Relaxed structures from a DFT study of interstitial H near the interface of amorphous Al2O3 on amorphous InGaZnO4

They can include metastable forms and reference structures, such as a clean host or a free molecule. Learned potentials proposed many of the starting structures, and made any amorphous part.

A periodic cell (Al52Ga20HIn20O158Zn20, net moment 1 μB), relaxed in r2SCAN:
271
Lattice="11 0 0 0 11 0 0 0 25.6374" pbc="T T T"
O 7.584 9.494 0.247
O 0.271 9.919 0.254
Ga 8.282 3.765 0.353
In 2.565 3.957 0.506
O 5.708 7.195 0.649
Zn 6.918 0.244 0.693
Zn 3.55 0.534 0.702
Ga 5.694 5.312 1.112
O 8.978 5.331 1.113
In 10.954 6.135 1.14
In 3.585 7.527 1.08
O 1.393 7.714 1.126
In 9.416 9.083 1.08
O 5.886 3.212 1.202
O 3.839 5.4 1.324
O 3.093 2.206 1.64
O 9.072 2.661 1.629
Zn 10.976 2.9 1.62
O 3.358 9.794 1.595
O 0.406 0.982 1.741
Zn 1.482 9.636 1.84
O 0.939 4.474 2.163
O 5.811 0.281 2.343
O 9.683 7.53 2.544
O 8.836 10.565 2.546
Ga 5.837 2.098 2.6
O 6.422 5.566 2.882
Zn 8.479 5.81 2.973
Ga 10.412 0.306 3.127
O 4.355 7.711 3.094
Ga 2.886 2.029 3.441
Zn 8.886 2.848 3.547
O 0.448 9.726 3.502
In 4.333 9.889 3.48
O 1.128 6.723 3.698
O 7.19 2.049 3.857
O 4.636 2.683 3.905
Zn 5.039 4.693 4.009
Ga 1.378 4.878 3.956
Ga 10.792 7.965 3.967
O 2.95 0.36 4.147
In 7.472 10.919 4.244
O 1.662 3.012 4.344
O 9.368 4.543 4.262
Zn 2.942 7.129 4.301
In 6.091 7.345 4.311
O 10.127 1.453 4.537
O 6.086 9.412 4.475
O 3.247 5.19 4.562
O 7.98 6.924 5.036
Zn 1.654 10.178 5.029
O 3.036 8.85 5.147
Ga 5.769 2.411 5.528
O 6.223 4.221 5.547
Zn 0.14 2.928 5.645
O 8.83 10.097 5.636
O 10.726 8.119 5.761
O 0.871 4.899 5.876
O 6.687 0.925 6.038
In 8.313 5.008 5.974
O 5.107 6.827 6.131
In 2.816 4.049 6.362
O 4.167 2.329 6.57
In 9.839 0.535 6.693
Zn 0.352 6.532 6.727
In 8.757 8.25 6.679
O 0.918 10.753 6.737
In 3.974 8.323 6.956
Zn 2.776 0.922 7.076
O 9.749 2.636 7.064
O 1.52 2.531 7.157
O 4.231 10.418 7.341
Zn 5.679 5.4 7.389
O 9.467 6.278 7.379
O 1.846 7.657 7.589
O 7.459 4.466 7.815
O 7.059 8.835 7.846
In 6.435 10.865 7.785
Ga 0.883 9.254 7.851
O 4.014 4.521 8.016
O 8.488 0.434 8.371
In 8.105 2.595 8.537
Ga 4.409 2.732 8.526
O 10.176 8.932 8.469
O 6.085 1.929 8.652
In 0.302 3.093 8.782
Zn 8.571 5.566 9.02
O 3.33 1.202 9.089
O 4.249 8.355 9.085
Ga 3.906 10.25 9.235
O 5.951 6.12 9.284
O 1.988 9.765 9.325
O 10.956 1.135 9.457
O 9.512 3.888 9.629
Zn 2.296 7.612 9.568
In 6.345 8.159 9.689
O 5.663 10.499 9.942
Zn 1.651 0.542 10.029
O 1.765 3.913 9.999
Ga 10.027 7.953 10.057
O 8.359 7.103 10.219
In 9.377 0.205 10.385
O 4.578 3.415 10.382
Ga 4.731 5.287 10.354
O 0.521 6.955 10.354
Zn 6.032 1.487 10.61
O 7.987 1.759 10.663
O 3.23 6.412 10.766
Ga 2.918 2.998 11.204
O 9.799 9.387 11.261
O 2.214 1.369 11.647
In 1.292 5.368 11.57
In 9.242 3.086 11.669
O 3.421 9.369 11.844
O 5.925 8.496 11.925
O 5.456 5.933 12.029
Zn 7.531 6.357 11.971
Ga 4.253 7.535 11.968
O 0.09 3.652 12.217
O 5.186 1.342 12.322
Zn 5.052 10.406 12.271
O 8.076 4.606 12.409
O 10.111 1.063 12.508
O 2.893 4.211 12.563
Ga 0.944 1.228 12.942
Ga 9.829 8.898 13.056
O 8.286 7.801 13.181
Ga 2.318 9.106 13.319
O 0.583 8.265 13.366
Zn 4.371 4.971 13.46
O 3.311 7.328 13.509
O 0.655 5.622 13.585
Ga 5.91 2.117 13.791
O 7.771 2.236 13.797
Ga 6.677 8.495 13.75
O 1.489 10.73 13.876
Al 0.191 3.986 14.011
O 6.279 10.27 14.006
Al 7.833 4.104 14.088
O 5.9 3.93 14.221
O 0.945 2.39 14.319
O 9.488 10.003 14.48
In 9.361 1.133 14.648
Al 0.659 6.981 14.621
O 9.545 3.86 14.698
O 7.516 5.577 15.079
O 3.05 9.206 15.132
O 5.668 7.791 15.174
Al 3.697 7.486 15.33
O 5.282 1.415 15.438
O 4.185 5.666 15.417
O 10.148 7.32 15.444
Al 1.858 10.408 15.624
Al 6.212 10.924 15.631
O 1.992 6.729 15.714
O 3.039 3.323 15.895
Al 5.883 5.311 15.87
Al 9.757 9.015 15.942
O 0.714 4.222 15.961
Al 1.377 2.439 16.096
Al 2.459 5.007 16.096
Al 8.65 6.513 16.106
O 7.853 0.319 16.171
O 2.232 0.916 16.372
O 10.475 1.879 16.421
O 8.148 8.29 16.366
O 0.381 9.665 16.375
Al 4.432 2.532 16.562
Al 9.914 3.757 16.551
O 8.247 3.044 16.86
Al 6.433 8.135 16.871
O 5.522 9.832 16.871
O 5.554 3.892 16.964
O 9.35 5.362 17.202
O 6.586 6.35 17.25
O 3.916 7.656 17.312
Al 8.195 1.385 17.496
O 2.639 10.056 17.828
Al 6.976 3.595 17.922
O 2.379 5.189 17.873
Al 4.149 9.281 17.903
O 4.155 1.668 18.12
O 1.506 2.525 18.085
Al 0.87 9.503 18.105
H 6.286 10.601 18.233
Al 2.48 0.896 18.3
Al 2.657 6.854 18.329
O 6.733 1.885 18.371
O 10.349 3.538 18.458
O 1.197 7.805 18.491
O 10.126 9.093 18.643
Al 10.857 1.81 18.691
O 6.564 8.343 18.696
O 0.73 0.172 18.789
O 9.276 0.876 18.753
Al 1.147 4.233 18.785
Al 7.111 6.594 19.011
Al 9.381 5.002 19.14
O 7.419 4.664 19.216
O 8.849 6.774 19.272
Al 10.547 7.426 19.333
Al 5.347 1.673 19.427
O 0.162 5.654 19.459
O 4.459 9.281 19.705
Al 9.447 10.357 19.664
O 3.419 6.684 19.939
Al 6.305 9.701 19.912
O 2.844 0.635 20.171
O 5.916 6.316 20.336
O 2.031 4.059 20.367
O 7.958 10.016 20.442
O 0.376 1.926 20.455
O 5.788 0.413 20.56
O 5.858 2.907 20.619
Al 1.008 0.201 20.681
Al 4.793 7.66 20.758
O 1.764 9.485 20.778
O 9.498 4.606 20.911
Al 6.037 4.66 20.956
Al 3.424 10.123 21.023
Al 2.873 5.44 21.066
O 10.763 7.544 21.092
O 10.353 10.533 21.119
Al 1.307 2.912 21.513
O 6.17 8.708 21.482
Al 10.857 5.718 21.556
Al 6.592 1.642 21.838
O 4.306 4.649 21.777
Al 1.344 8.077 21.788
O 1.644 6.277 22.003
O 3.591 8.322 21.982
Al 7.596 9.573 22.125
O 8.218 2.336 22.309
Al 8.786 4.194 22.443
O 7.098 4.85 22.405
O 1.063 0.4 22.513
O 2.673 2.458 22.605
O 0.362 3.937 22.56
O 3.886 10.889 22.687
O 6.91 0.061 22.908
Al 10.581 10.284 22.867
Al 4.127 3.362 22.978
O 9.728 5.888 23.04
O 9.037 9.094 23.02
O 5.563 2.329 23.16
Al 2.506 0.823 23.304
O 0.679 8.847 23.307
O 5.013 6.52 23.587
Al 4.124 7.983 23.625
Al 9.296 7.442 23.732
Al 5.331 10.842 23.732
Al 6.544 5.805 23.785
Al 8.739 1.768 23.916
O 10.022 0.561 24.188
O 9.303 3.55 24.246
O 7.586 7.191 24.206
Al 0.104 3.958 24.277
O 5.356 9.153 24.273
O 4.091 3.501 24.736
O 2.807 8.081 24.755
O 2.164 0.514 24.966
Al 1.022 8.4 25.029
Al 5.708 2.621 25.057
O 6.69 4.64 25.149
O 5.18 0.798 25.236
O 7.494 1.931 25.189
O 1.009 5.159 25.176
O 10.256 7.646 25.231
Al 6.564 8.248 25.212
O 0.594 2.595 25.322
Al 0.461 0.756 25.509

A periodic cell (Al52Ga20HIn20O158Zn20, net moment 1 μB), relaxed in r2SCAN:
271
Lattice="11 0 0 0 11 0 0 0 25.6374" pbc="T T T"
Ga 8.38 3.775 0.193
O 7.614 9.472 0.167
O 0.314 9.894 0.221
In 2.592 3.945 0.502
O 5.724 7.141 0.626
Zn 3.559 0.537 0.71
Zn 7.029 0.21 0.844
Ga 5.706 5.255 1.097
O 8.973 5.352 1.059
In 3.594 7.502 1.083
O 1.403 7.694 1.12
In 9.439 9.071 1.073
O 5.804 3.198 1.164
In 10.965 6.119 1.197
O 3.851 5.379 1.293
O 9.065 2.687 1.54
O 3.045 2.2 1.639
Zn 10.977 2.872 1.61
O 3.347 9.784 1.575
O 0.372 0.949 1.715
Zn 1.472 9.62 1.857
O 0.937 4.436 2.171
O 5.774 0.28 2.359
O 8.731 10.641 2.381
O 9.627 7.537 2.538
Ga 5.779 2.117 2.587
O 6.391 5.524 2.864
Zn 8.435 5.798 2.932
Ga 10.326 0.297 3.068
O 4.293 7.677 3.088
Ga 2.813 2.024 3.445
Zn 8.842 2.889 3.457
O 0.351 9.717 3.469
In 4.247 9.859 3.5
O 1.029 6.701 3.669
O 7.167 2.075 3.791
O 4.569 2.674 3.894
Zn 4.971 4.696 3.995
Ga 1.312 4.859 3.976
Ga 10.712 7.961 3.986
O 2.856 0.337 4.107
O 9.357 4.552 4.226
In 7.349 10.926 4.155
Zn 2.854 7.106 4.274
In 6.029 7.312 4.31
O 10.07 1.472 4.448
O 1.599 2.996 4.37
O 6.011 9.378 4.457
O 3.181 5.179 4.562
O 7.927 6.884 5.003
Zn 1.563 10.183 5.03
O 2.928 8.828 5.116
O 8.768 10.054 5.439
Ga 5.663 2.428 5.527
O 6.157 4.22 5.526
Zn 0.096 2.968 5.666
O 10.654 8.13 5.782
O 6.532 0.89 5.928
O 0.828 4.924 5.895
In 8.288 4.969 5.956
O 5.026 6.823 6.125
In 2.76 4.078 6.415
In 9.749 0.558 6.455
O 4.091 2.342 6.598
In 8.648 8.237 6.59
O 0.812 10.763 6.73
Zn 0.272 6.54 6.766
In 3.85 8.3 6.94
O 9.677 2.65 6.994
Zn 2.681 0.941 7.121
O 1.455 2.548 7.19
O 4.102 10.408 7.319
Zn 5.641 5.402 7.366
O 9.39 6.303 7.393
O 1.727 7.69 7.622
In 6.31 10.828 7.67
O 7.401 4.44 7.785
O 7.014 8.826 7.792
Ga 0.792 9.303 7.896
O 8.404 0.422 8.107
O 3.991 4.526 8.054
In 8.056 2.557 8.486
O 6.044 1.877 8.628
Ga 4.38 2.719 8.556
O 10.093 9.05 8.628
In 0.221 3.066 8.816
Zn 8.5 5.527 9.018
O 3.285 1.19 9.136
O 4.17 8.333 9.057
Ga 3.836 10.232 9.229
O 5.932 6.122 9.264
O 1.919 9.782 9.359
O 10.894 1.154 9.606
O 9.398 3.811 9.632
Zn 2.248 7.62 9.588
In 6.294 8.159 9.652
O 5.649 10.405 9.84
In 9.317 10.894 9.944
O 1.714 3.897 9.995
Zn 1.598 0.531 10.137
Ga 9.983 7.896 10.141
O 8.315 7.065 10.241
Ga 4.692 5.283 10.311
O 4.556 3.413 10.386
O 0.496 6.934 10.395
Zn 6.081 1.292 10.545
O 8.035 1.484 10.577
O 3.204 6.407 10.764
Ga 2.892 2.992 11.176
O 9.773 9.371 11.307
In 1.26 5.341 11.577
O 2.177 1.402 11.724
In 9.179 2.832 11.664
O 3.391 9.359 11.822
O 5.444 5.92 12.005
Zn 7.532 6.253 11.952
Ga 4.233 7.506 11.968
O 5.902 8.482 11.97
O 5.221 1.226 12.249
O 10.949 3.7 12.156
Zn 5.037 10.325 12.331
O 8.143 4.514 12.414
O 2.851 4.218 12.528
O 10.133 1.136 12.815
Ga 0.959 1.303 13.077
Ga 9.809 8.915 13.091
O 8.32 7.72 13.227
Ga 2.301 9.131 13.313
Zn 4.371 4.886 13.406
O 0.571 8.267 13.422
O 3.274 7.359 13.51
Ga 5.939 2.034 13.691
O 0.644 5.571 13.676
O 7.79 2.186 13.829
Ga 6.71 8.433 13.753
Al 10.999 3.98 13.896
O 1.527 10.766 13.917
O 5.877 3.839 14.032
Al 7.766 4.049 14.069
O 6.288 10.19 14.058
O 0.987 2.604 14.365
Al 0.692 6.97 14.644
O 9.5 9.92 14.582
In 9.32 1.051 14.797
O 9.491 3.857 14.857
O 7.484 5.565 15.052
O 3.121 9.243 15.11
O 5.762 7.608 15.224
O 4.151 5.701 15.341
Al 3.673 7.518 15.314
O 5.334 1.441 15.383
O 10.246 7.227 15.602
Al 1.949 10.449 15.643
Al 6.214 10.925 15.655
O 3.082 3.405 15.847
Al 5.845 5.685 15.827
O 2.006 6.776 15.762
Al 8.688 6.474 16.025
Al 9.851 8.964 16.039
Al 1.41 2.541 16.114
Al 2.514 5.064 16.111
O 7.853 0.287 16.241
O 2.238 1.007 16.316
Al 4.615 2.759 16.401
O 0.721 4.269 16.413
O 8.219 8.22 16.365
O 0.473 9.682 16.382
O 10.544 1.876 16.488
Al 9.853 3.587 16.686
O 5.756 4.098 16.787
O 5.564 9.758 16.796
Al 6.534 8.211 16.92
O 8.081 2.805 17.231
O 8.939 5.15 17.206
O 4 7.687 17.285
O 6.65 6.385 17.384
Al 7.298 4.324 17.62
O 2.744 10.18 17.718
Al 7.915 1.153 17.775
Al 4.212 9.332 17.833
O 4.301 1.922 17.912
O 2.631 5.23 17.884
O 1.556 2.548 18.13
Al 1.001 9.594 18.089
Al 2.643 1.05 18.151
Al 2.78 6.901 18.326
O 10.289 3.495 18.542
Al 1.144 4.336 18.469
O 1.404 7.954 18.532
O 10.205 9.092 18.57
O 6.5 0.53 18.661
Al 10.896 1.799 18.669
O 6.791 8.508 18.707
O 9.318 0.827 18.802
O 0.116 5.758 18.835
O 0.866 0.206 18.869
Al 7.233 6.794 19.136
Al 9.479 5.045 19.226
Al 10.726 7.436 19.244
O 7.496 4.724 19.341
Al 5.111 1.491 19.434
O 8.964 6.835 19.373
O 4.587 9.351 19.623
Al 9.494 10.288 19.658
Al 6.407 9.958 19.771
O 3.376 0.872 19.898
O 3.501 6.776 19.946
O 1.844 4.306 20.306
O 5.986 6.39 20.346
O 6.004 2.789 20.409
O 0.399 1.921 20.515
O 8.004 10.19 20.53
Al 0.978 0.208 20.744
Al 4.875 7.764 20.731
Al 6.197 4.628 20.764
O 2.073 9.77 20.846
O 5.588 0.322 20.9
O 0.217 7.477 20.946
O 9.821 4.724 20.965
Al 2.998 5.466 21.006
Al 3.767 10.436 20.971
O 10.442 10.382 21.1
Al 1.312 3.057 21.445
H 8.996 1.843 21.503
O 6.227 8.757 21.453
O 4.415 4.538 21.583
Al 6.483 1.643 21.729
Al 0.207 5.813 21.758
Al 1.724 8.183 21.758
O 3.667 8.328 21.995
O 8.282 1.975 22.149
Al 7.608 9.552 22.123
O 1.946 6.316 22.15
O 7.232 4.853 22.305
O 2.705 2.455 22.455
Al 8.991 4.633 22.512
O 1.022 0.435 22.564
O 0.533 4.07 22.639
O 3.898 10.955 22.782
Al 4.159 3.363 22.895
Al 10.655 10.189 22.872
O 9.883 6.136 22.977
O 9.075 9.069 22.968
O 7.036 0.015 23.131
O 5.667 2.406 23.095
Al 2.486 0.877 23.321
O 0.792 8.813 23.266
O 5.01 6.4 23.524
Al 4.147 7.876 23.621
Al 6.552 5.732 23.724
Al 8.398 1.138 23.829
Al 9.291 7.521 23.8
Al 5.329 10.776 23.823
O 9.312 3.817 24.116
O 9.948 0.388 24.155
O 7.591 7.133 24.172
Al 0.11 3.918 24.315
O 5.367 9.07 24.258
O 4.067 3.441 24.654
O 2.845 8.018 24.755
O 2.164 0.561 24.979
Al 5.728 2.631 25.036
Al 1.068 8.368 25.018
O 7.524 1.924 25.126
O 6.68 4.564 25.081
O 5.211 0.806 25.248
O 1.009 5.112 25.226
O 10.279 7.663 25.244
Al 6.586 8.196 25.211
O 0.48 2.518 25.281
Al 0.442 0.715 25.501

A periodic cell (Al52Ga20HIn20O158Zn20, net moment 1 μB), relaxed in r2SCAN:
271
Lattice="11 0 0 0 11 0 0 0 25.6374" pbc="T T T"
O 7.589 9.482 0.211
O 0.313 9.913 0.215
Ga 8.295 3.774 0.335
In 2.572 3.938 0.495
O 5.69 7.136 0.592
Zn 7.021 0.273 0.721
Zn 3.588 0.541 0.709
Ga 5.686 5.272 1.096
O 8.96 5.351 1.089
In 3.574 7.498 1.084
O 1.398 7.72 1.129
In 9.435 9.093 1.052
O 5.861 3.225 1.159
In 10.957 6.144 1.204
O 3.834 5.372 1.304
O 3.1 2.209 1.639
O 9.092 2.668 1.591
O 3.358 9.79 1.564
O 0.414 0.967 1.73
Zn 10.994 2.888 1.653
Zn 1.481 9.642 1.848
O 0.943 4.465 2.171
O 5.808 0.294 2.313
O 8.782 10.636 2.404
O 9.647 7.552 2.53
Ga 5.788 2.121 2.573
O 6.389 5.543 2.858
Zn 8.441 5.832 2.972
Ga 10.362 0.301 3.077
O 4.297 7.683 3.079
Ga 2.835 2.032 3.44
Zn 8.856 2.881 3.509
O 0.391 9.729 3.482
In 4.269 9.868 3.478
O 1.044 6.714 3.68
O 7.167 2.083 3.795
O 4.588 2.684 3.889
Zn 4.983 4.7 3.996
Ga 1.329 4.871 3.977
Ga 10.731 7.982 3.981
O 2.889 0.347 4.106
In 7.372 10.926 4.12
O 9.37 4.558 4.239
Zn 2.867 7.117 4.276
In 6.03 7.318 4.304
O 1.609 3.003 4.351
O 6.031 9.383 4.427
O 10.098 1.474 4.461
O 3.195 5.189 4.569
O 7.937 6.883 4.982
Zn 1.599 10.198 5.034
O 2.956 8.838 5.117
O 8.773 10.058 5.437
Ga 5.686 2.425 5.514
O 6.171 4.224 5.527
Zn 0.115 2.966 5.664
O 10.659 8.133 5.779
O 6.543 0.88 5.914
O 0.841 4.923 5.896
In 8.293 4.975 5.961
O 5.045 6.829 6.127
In 2.777 4.082 6.415
In 9.759 0.553 6.457
O 4.111 2.349 6.593
In 8.653 8.242 6.58
O 0.824 10.765 6.727
Zn 0.276 6.54 6.756
In 3.861 8.3 6.941
O 9.694 2.647 7
Zn 2.7 0.945 7.117
O 1.473 2.546 7.181
O 4.112 10.411 7.319
Zn 5.651 5.402 7.366
O 9.391 6.309 7.389
O 1.735 7.688 7.615
In 6.318 10.829 7.66
O 7.408 4.439 7.788
O 7.017 8.825 7.785
Ga 0.798 9.301 7.886
O 8.409 0.421 8.105
O 4 4.529 8.06
In 8.064 2.554 8.483
O 6.052 1.873 8.625
Ga 4.392 2.718 8.552
O 10.099 9.05 8.619
In 0.228 3.059 8.804
Zn 8.508 5.525 9.017
O 3.292 1.192 9.138
O 4.174 8.334 9.058
Ga 3.842 10.234 9.226
O 5.934 6.122 9.265
O 1.925 9.779 9.353
O 10.899 1.149 9.598
O 9.406 3.811 9.628
Zn 2.247 7.621 9.582
In 6.297 8.16 9.646
O 5.651 10.405 9.845
In 9.32 10.894 9.942
O 1.718 3.884 9.991
Zn 1.6 0.524 10.135
Ga 9.986 7.891 10.126
O 8.316 7.063 10.236
Ga 4.687 5.28 10.302
O 4.563 3.408 10.384
O 0.497 6.928 10.386
Zn 6.084 1.294 10.545
O 8.038 1.484 10.575
O 3.199 6.404 10.759
Ga 2.898 2.977 11.169
O 9.771 9.363 11.297
In 1.263 5.332 11.566
O 2.178 1.39 11.725
In 9.179 2.838 11.654
O 3.381 9.357 11.825
Zn 7.518 6.248 11.938
O 5.436 5.919 12.001
Ga 4.223 7.503 11.966
O 5.893 8.478 11.965
O 5.22 1.228 12.249
O 10.943 3.707 12.153
Zn 5.031 10.325 12.316
O 8.133 4.513 12.408
O 2.853 4.207 12.517
O 10.133 1.138 12.801
Ga 0.958 1.296 13.079
Ga 9.801 8.896 13.074
O 8.307 7.709 13.223
Ga 2.293 9.132 13.315
Zn 4.363 4.884 13.4
O 0.565 8.258 13.414
O 3.265 7.355 13.51
Ga 5.928 2.039 13.694
O 0.667 5.56 13.673
Ga 6.697 8.427 13.743
O 7.781 2.188 13.834
Al 10.998 3.979 13.893
O 1.507 10.756 13.931
O 5.87 3.843 14.031
Al 7.759 4.05 14.064
O 6.267 10.181 14.053
O 0.99 2.605 14.357
Al 0.694 6.962 14.633
O 9.493 9.909 14.56
In 9.313 1.039 14.774
O 9.484 3.881 14.851
O 7.467 5.555 15.067
O 3.104 9.233 15.115
O 5.756 7.603 15.228
O 4.131 5.696 15.34
Al 3.654 7.511 15.317
O 5.32 1.444 15.389
O 10.236 7.213 15.577
Al 6.192 10.922 15.645
Al 1.927 10.429 15.661
Al 5.824 5.687 15.825
O 1.991 6.773 15.771
O 3.069 3.395 15.862
Al 8.688 6.461 16.016
Al 9.841 8.948 16.006
Al 1.394 2.529 16.112
Al 2.496 5.056 16.117
O 7.839 0.272 16.214
O 2.22 0.992 16.32
O 10.515 1.872 16.444
Al 4.598 2.751 16.421
O 0.708 4.262 16.411
O 8.219 8.207 16.363
O 0.448 9.655 16.401
Al 9.848 3.579 16.678
O 5.731 4.102 16.793
O 5.543 9.759 16.79
Al 6.53 8.221 16.908
O 8.93 5.143 17.212
O 8.048 2.801 17.251
O 3.989 7.676 17.295
O 6.64 6.385 17.397
Al 7.283 4.348 17.599
Al 7.925 1.128 17.744
O 2.722 10.155 17.715
Al 4.2 9.323 17.837
O 4.285 1.907 17.937
O 2.616 5.223 17.89
O 1.533 2.533 18.118
Al 0.973 9.566 18.115
Al 2.604 1.026 18.157
Al 2.771 6.891 18.34
O 10.274 3.478 18.532
Al 1.135 4.321 18.48
O 1.391 7.932 18.58
O 10.202 9.075 18.636
O 6.507 0.536 18.653
Al 10.886 1.79 18.708
O 6.796 8.545 18.692
O 9.32 0.804 18.774
O 0.859 0.19 18.868
O 0.106 5.743 18.855
Al 7.226 6.849 19.12
Al 9.473 5.024 19.226
Al 10.705 7.418 19.291
Al 5.077 1.388 19.437
O 7.45 4.664 19.352
O 8.94 6.802 19.37
O 4.578 9.355 19.631
Al 9.488 10.3 19.693
H 6.96 2.888 19.834
Al 6.408 9.961 19.811
O 3.35 0.832 19.904
O 3.502 6.762 19.958
O 1.85 4.261 20.297
O 5.993 6.447 20.334
O 6.157 2.784 20.381
O 0.433 1.9 20.498
O 7.999 10.206 20.556
Al 0.967 0.188 20.755
Al 6.169 4.751 20.829
Al 4.856 7.782 20.753
O 2.037 9.729 20.84
O 5.594 0.382 20.892
O 9.788 4.684 20.955
Al 2.961 5.452 20.995
O 0.121 7.439 21.017
Al 3.727 10.396 20.992
O 10.436 10.376 21.132
Al 1.309 3.029 21.449
O 6.22 8.785 21.45
O 4.42 4.505 21.52
Al 0.097 5.758 21.822
Al 1.663 8.158 21.78
Al 6.654 1.528 21.929
O 3.639 8.325 22.003
O 1.89 6.276 22.14
Al 7.607 9.587 22.168
O 8.28 2.304 22.271
O 7.21 4.869 22.306
Al 8.898 4.221 22.417
O 2.709 2.469 22.466
O 1.038 0.439 22.561
O 0.486 4.003 22.645
O 3.881 10.938 22.77
Al 4.156 3.38 22.898
Al 10.628 10.234 22.912
O 6.954 0.042 23.043
O 9.075 9.065 23.016
O 5.63 2.422 23.073
O 9.799 5.931 23.088
Al 2.495 0.883 23.321
O 0.775 8.831 23.279
O 5.024 6.398 23.45
Al 4.147 7.868 23.624
Al 6.58 5.761 23.724
Al 9.293 7.448 23.781
Al 5.327 10.777 23.795
Al 8.78 1.767 23.911
O 10.029 0.538 24.202
O 9.343 3.559 24.195
O 7.58 7.166 24.185
Al 0.129 3.96 24.341
O 5.354 9.074 24.262
O 4.075 3.486 24.657
O 2.834 7.989 24.748
O 2.19 0.567 24.981
Al 5.731 2.648 25.008
Al 1.059 8.371 25.02
O 6.698 4.59 25.073
O 5.209 0.826 25.216
O 7.523 1.956 25.164
O 1.006 5.178 25.22
O 10.277 7.657 25.237
Al 6.578 8.219 25.224
O 0.606 2.59 25.337
Al 0.482 0.75 25.516
